Relaxed structures: Fm-3m SnF3(100) on F-43m TbNiSb(110)

3 cells of SnF3(100) on 4 of TbNiSb(110), with [001] along [1-10]; the film is strained by +2.9% and −3.0% in the plane and +0.3% along its normal. The learned potential PET-MAD placed the film on the substrate, for up to three pairs of terminations. DFT then relaxed up to 6 Å on each side of the interface, with the rest of the substrate held and the rest of the film rigid, and the same atoms of each slab alone.

The interface (90 F, 40 Ni, 40 Sb, 30 Sn and 40 Tb atoms), relaxed in r2SCAN+rVV10:
240
Lattice="-8.932 0 0 -4.466 -12.6318 0 0 0 56" pbc="T T F"
Sb -11.165 -12.567 6.935
Sb -6.699 -12.567 6.935
Sb -6.699 -6.251 6.935
Sb -2.233 -6.251 6.935
Tb -11.168 -9.43 6.996
Tb -6.702 -9.43 6.996
Tb -6.702 -3.114 6.996
Tb -2.236 -3.114 6.996
Ni -8.935 -11.119 7.186
Ni -4.47 -11.119 7.186
Ni -8.936 -4.803 7.186
Ni -4.47 -4.803 7.186
Sb -8.934 -9.462 9.22
Sb -4.468 -9.462 9.22
Ni -11.165 -7.918 9.237
Ni -6.699 -7.918 9.237
Tb -8.931 -6.322 9.243
Tb -4.465 -6.322 9.243
Sb -8.934 -3.146 9.22
Sb -4.468 -3.146 9.22
Ni -6.699 -1.602 9.237
Ni -2.233 -1.602 9.237
Tb -8.931 -0.006 9.243
Tb -4.466 -0.006 9.243
Ni -8.932 -11.053 11.469
Ni -4.466 -11.053 11.469
Tb -11.165 -9.474 11.469
Tb -6.699 -9.474 11.469
Sb -6.699 -6.316 11.469
Sb -2.233 -6.316 11.469
Ni -8.932 -4.737 11.469
Ni -4.466 -4.737 11.469
Tb -6.699 -3.158 11.469
Tb -2.233 -3.158 11.469
Sb -6.699 0 11.469
Sb -2.233 0 11.469
Sb -8.932 -9.474 13.702
Sb -4.466 -9.474 13.702
Ni -11.165 -7.895 13.702
Ni -6.699 -7.895 13.702
Tb -8.932 -6.316 13.702
Tb -4.466 -6.316 13.702
Sb -8.932 -3.158 13.702
Sb -4.466 -3.158 13.702
Ni -6.699 -1.579 13.702
Ni -2.233 -1.579 13.702
Tb -4.466 0 13.702
Tb 0 0 13.702
Ni -8.932 -11.053 15.935
Ni -4.466 -11.053 15.935
Tb -11.165 -9.474 15.935
Tb -6.699 -9.474 15.935
Sb -6.699 -6.316 15.935
Sb -2.233 -6.316 15.935
Ni -8.932 -4.737 15.935
Ni -4.466 -4.737 15.935
Tb -6.699 -3.158 15.935
Tb -2.233 -3.158 15.935
Sb -6.699 0 15.935
Sb -2.233 0 15.935
Sb -8.932 -9.474 18.168
Sb -4.466 -9.474 18.168
Ni -11.165 -7.895 18.168
Ni -6.699 -7.895 18.168
Tb -8.932 -6.316 18.168
Tb -4.466 -6.316 18.168
Sb -8.932 -3.158 18.168
Sb -4.466 -3.158 18.168
Ni -6.699 -1.579 18.168
Ni -2.233 -1.579 18.168
Tb -4.466 0 18.168
Tb 0 0 18.168
Ni -8.932 -11.053 20.401
Ni -4.466 -11.053 20.401
Tb -11.165 -9.474 20.401
Tb -6.699 -9.474 20.401
Sb -6.699 -6.316 20.401
Sb -2.233 -6.316 20.401
Ni -8.932 -4.737 20.401
Ni -4.466 -4.737 20.401
Tb -6.699 -3.158 20.401
Tb -2.233 -3.158 20.401
Sb -6.699 0 20.401
Sb -2.233 0 20.401
Sb -8.931 -9.462 22.589
Sb -4.465 -9.46 22.608
Ni -11.16 -7.876 22.606
Ni -6.701 -7.876 22.605
Tb -8.93 -6.302 22.641
Tb -4.464 -6.298 22.642
Sb -8.93 -3.143 22.606
Sb -4.464 -3.143 22.606
Ni -6.701 -1.547 22.618
Ni -2.228 -1.546 22.617
Tb -8.932 -12.615 22.678
Tb -4.463 -12.61 22.683
Tb -11.136 -9.523 24.794
Tb -6.724 -9.522 24.795
Tb -6.696 -3.189 24.816
Tb -2.228 -3.192 24.812
Sb -11.151 -12.626 24.941
Sb -6.708 -12.627 24.93
Sb -6.697 -6.297 24.851
Sb -2.227 -6.299 24.852
Ni -8.927 -4.765 24.913
Ni -4.462 -4.741 24.908
Ni -8.928 -11.098 24.995
Ni -4.463 -11.027 24.978
Sb -4.463 -9.058 26.803
Ni -6.684 -7.925 26.837
Sb -8.931 -9.156 26.924
Ni -11.171 -7.92 26.851
Ni -6.694 -1.687 26.893
Ni -2.225 -1.681 26.885
Sb -8.929 -2.954 26.958
Sb -4.458 -2.87 26.955
Tb -8.898 -6.04 27.495
Tb -4.449 -6.007 27.486
Tb -4.454 -12.523 27.565
Tb -8.9 -12.378 27.897
F -6.66 -6.077 28.117
F -2.186 -6.083 28.112
F -6.661 -12.506 28.201
F -11.132 -12.513 28.268
F -4.415 -10.863 28.916
F -4.385 -5.641 29.649
F -8.922 -0.835 29.619
F -8.66 -10.998 29.683
F -8.749 -5.523 29.672
F -4.22 -0.988 29.723
F -11.018 -9.933 30.2
Sn -9.158 -9.02 30.327
Sn -4.118 -9.347 30.459
F -7.414 -3.151 30.794
Sn -2.627 -5.288 30.861
F -11.349 -7.389 30.963
Sn -7.182 -5.116 31.028
Sn -7.405 -0.546 31.01
Sn -2.715 -0.671 31.166
F -12.889 -11.271 31.41
F -2.757 -2.63 31.481
F -9.093 -9.686 32.303
F -4.072 -5.358 32.39
F -8.858 -1.169 32.385
F -8.844 -5.021 32.589
F -4.452 -0.725 32.614
F -4.51 -9.036 32.657
F -9.04 -11.441 34.609
F -4.402 -11.151 34.611
F -11.432 -9.173 34.608
Sn -8.939 -9.191 34.608
F -6.458 -9.207 34.607
Sn -4.478 -9.191 34.608
F -4.574 -7.231 34.609
F -8.868 -6.941 34.611
Sn -8.944 -4.98 34.608
F -6.966 -4.963 34.608
Sn -4.473 -4.98 34.608
F -1.992 -4.997 34.607
F -9.04 -3.02 34.609
F -4.402 -2.73 34.611
Sn -8.939 -0.77 34.608
F -6.458 -0.786 34.607
Sn -4.478 -0.769 34.608
F -2.5 -0.752 34.608
F -4.479 -9.193 36.596
F -8.944 -4.982 36.596
F -4.478 -0.772 36.596
F -8.944 -9.191 36.975
F -4.478 -4.981 36.975
F -8.944 -0.77 36.975
F -4.574 -11.441 38.964
F -8.868 -11.151 38.966
F -10.924 -9.207 38.962
Sn -8.944 -9.191 38.962
F -6.966 -9.173 38.963
Sn -4.473 -9.191 38.962
F -9.04 -7.231 38.964
F -4.402 -6.941 38.966
Sn -8.939 -4.98 38.962
F -6.458 -4.997 38.962
Sn -4.478 -4.98 38.962
F -2.5 -4.963 38.963
F -4.574 -3.02 38.964
F -8.868 -2.73 38.966
Sn -8.944 -0.769 38.962
F -6.966 -0.752 38.963
Sn -4.473 -0.77 38.962
F -1.992 -0.786 38.962
F -8.944 -9.193 40.95
F -4.479 -4.982 40.95
F -8.944 -0.772 40.95
F -4.478 -9.191 41.33
F -8.944 -4.981 41.33
F -4.478 -0.77 41.33
F -9.04 -11.441 43.319
F -4.402 -11.151 43.32
F -11.432 -9.173 43.318
Sn -8.939 -9.191 43.317
F -6.458 -9.207 43.316
Sn -4.478 -9.191 43.317
F -4.574 -7.231 43.319
F -8.868 -6.941 43.32
Sn -8.944 -4.98 43.317
F -6.966 -4.963 43.318
Sn -4.473 -4.98 43.317
F -1.992 -4.997 43.316
F -9.04 -3.02 43.319
F -4.402 -2.73 43.32
Sn -8.939 -0.77 43.317
F -6.458 -0.786 43.316
Sn -4.478 -0.769 43.317
F -2.5 -0.752 43.318
F -4.502 -9.152 45.347
F -8.968 -4.941 45.347
F -4.502 -0.731 45.347
F -9.346 -9.906 45.437
F -4.879 -5.696 45.437
F -9.345 -1.485 45.437
F -4.733 -11.694 46.637
F -9.199 -7.483 46.637
F -4.733 -3.272 46.637
F -7.212 -9.419 47.148
F -2.746 -5.208 47.148
F -7.212 -0.998 47.148
F -11.232 -9.4 47.315
Sn -9.197 -9.386 47.346
F -6.766 -5.19 47.315
Sn -4.731 -5.176 47.346
Sn -9.197 -0.965 47.346
F -2.3 -0.979 47.315
Sn -4.64 -9.529 47.491
Sn -9.106 -5.319 47.491
Sn -4.64 -1.108 47.491
F -9.196 -11.351 47.713
F -4.73 -7.141 47.713
F -9.196 -2.93 47.713
F -9.172 -8.729 49.142
F -4.706 -4.519 49.142
F -0.24 -0.308 49.142

The strained slab of Fm-3m SnF3(100) alone (90 F and 30 Sn atoms), relaxed in r2SCAN+rVV10:
120
Lattice="-8.932 0 0 -4.466 -12.6318 0 0 0 33.6" pbc="T T F"
F -8.531 -8.581 6.599
F -4.155 -4.471 6.623
F -8.879 -0.32 6.743
F -4.622 -10.421 8.2
F -8.628 -6.164 8.225
F -3.98 -1.98 8.159
F -6.663 -12.387 8.317
Sn -8.802 -12.284 8.31
Sn -4.245 -8.093 8.305
Sn -8.793 -3.82 8.319
F -6.439 -8.006 8.391
F -2.046 -4.077 8.424
Sn -8.493 -8.152 8.451
Sn -4.104 -3.959 8.454
Sn -4.619 -12.391 8.551
F -6.046 -3.83 8.724
F -10.431 -8.268 8.765
F -8.317 -10.115 8.944
F -11.651 -12.372 9.011
F -4.172 -5.902 9.038
F -9.223 -1.694 9.145
F -8.77 -12.598 10.438
F -5.087 -11.926 10.41
F -4.338 -8.401 10.437
F -8.203 -7.783 10.367
F -8.81 -4.191 10.441
F -3.801 -3.543 10.359
Sn -13.273 -12.59 12.471
F -10.791 -12.606 12.47
Sn -8.811 -12.589 12.471
F -6.834 -12.572 12.472
F -8.907 -10.629 12.473
F -4.269 -10.34 12.474
F -11.3 -8.362 12.472
Sn -8.807 -8.379 12.471
F -6.325 -8.395 12.47
Sn -4.345 -8.379 12.471
F -4.441 -6.419 12.473
F -8.736 -6.129 12.474
Sn -8.811 -4.168 12.471
F -6.834 -4.151 12.472
Sn -4.341 -4.168 12.471
F -1.859 -4.185 12.47
F -8.907 -2.208 12.473
F -4.269 -1.918 12.474
F -8.812 -12.592 14.459
F -4.346 -8.381 14.459
F -8.812 -4.17 14.459
F -13.277 -12.59 14.838
F -8.811 -8.38 14.838
F -4.345 -4.169 14.838
Sn -13.277 -12.589 16.826
F -11.3 -12.572 16.826
Sn -8.807 -12.59 16.825
F -6.325 -12.606 16.825
F -4.441 -10.629 16.827
F -8.736 -10.34 16.829
F -10.791 -8.395 16.825
Sn -8.811 -8.379 16.826
F -6.834 -8.362 16.826
Sn -4.341 -8.379 16.825
F -8.907 -6.419 16.827
F -4.269 -6.129 16.829
Sn -8.807 -4.168 16.825
F -6.325 -4.185 16.825
Sn -4.345 -4.168 16.826
F -2.368 -4.151 16.826
F -4.441 -2.208 16.827
F -8.736 -1.918 16.829
F -13.278 -12.592 18.813
F -8.812 -8.381 18.813
F -4.346 -4.17 18.813
F -8.811 -12.59 19.193
F -4.345 -8.38 19.193
F -8.811 -4.169 19.193
Sn -13.273 -12.59 21.18
F -10.791 -12.606 21.179
Sn -8.811 -12.589 21.18
F -6.834 -12.572 21.181
F -8.907 -10.629 21.182
F -4.269 -10.34 21.184
F -11.3 -8.362 21.181
Sn -8.807 -8.379 21.18
F -6.325 -8.395 21.179
Sn -4.345 -8.379 21.18
F -4.441 -6.419 21.182
F -8.736 -6.129 21.184
Sn -8.811 -4.168 21.18
F -6.834 -4.151 21.181
Sn -4.341 -4.168 21.18
F -1.859 -4.185 21.179
F -8.907 -2.208 21.182
F -4.269 -1.918 21.184
F -8.836 -12.551 23.21
F -4.37 -8.34 23.21
F -8.836 -4.13 23.21
F -9.213 -9.094 23.3
F -4.747 -4.884 23.3
F -0.281 -0.673 23.3
F -4.6 -10.882 24.501
F -9.066 -6.671 24.501
F -4.6 -2.461 24.501
F -7.079 -8.607 25.011
F -2.613 -4.397 25.011
F -7.079 -0.186 25.011
F -11.099 -8.589 25.178
Sn -9.064 -8.575 25.209
F -6.633 -4.378 25.178
Sn -4.598 -4.364 25.209
F -2.167 -0.168 25.178
Sn -0.132 -0.153 25.209
Sn -4.508 -8.717 25.355
Sn -8.974 -4.507 25.355
Sn -4.508 -0.296 25.355
F -9.063 -10.54 25.576
F -4.598 -6.329 25.576
F -9.063 -2.119 25.576
F -4.574 -12.128 27.005
F -9.04 -7.918 27.005
F -4.574 -3.707 27.005
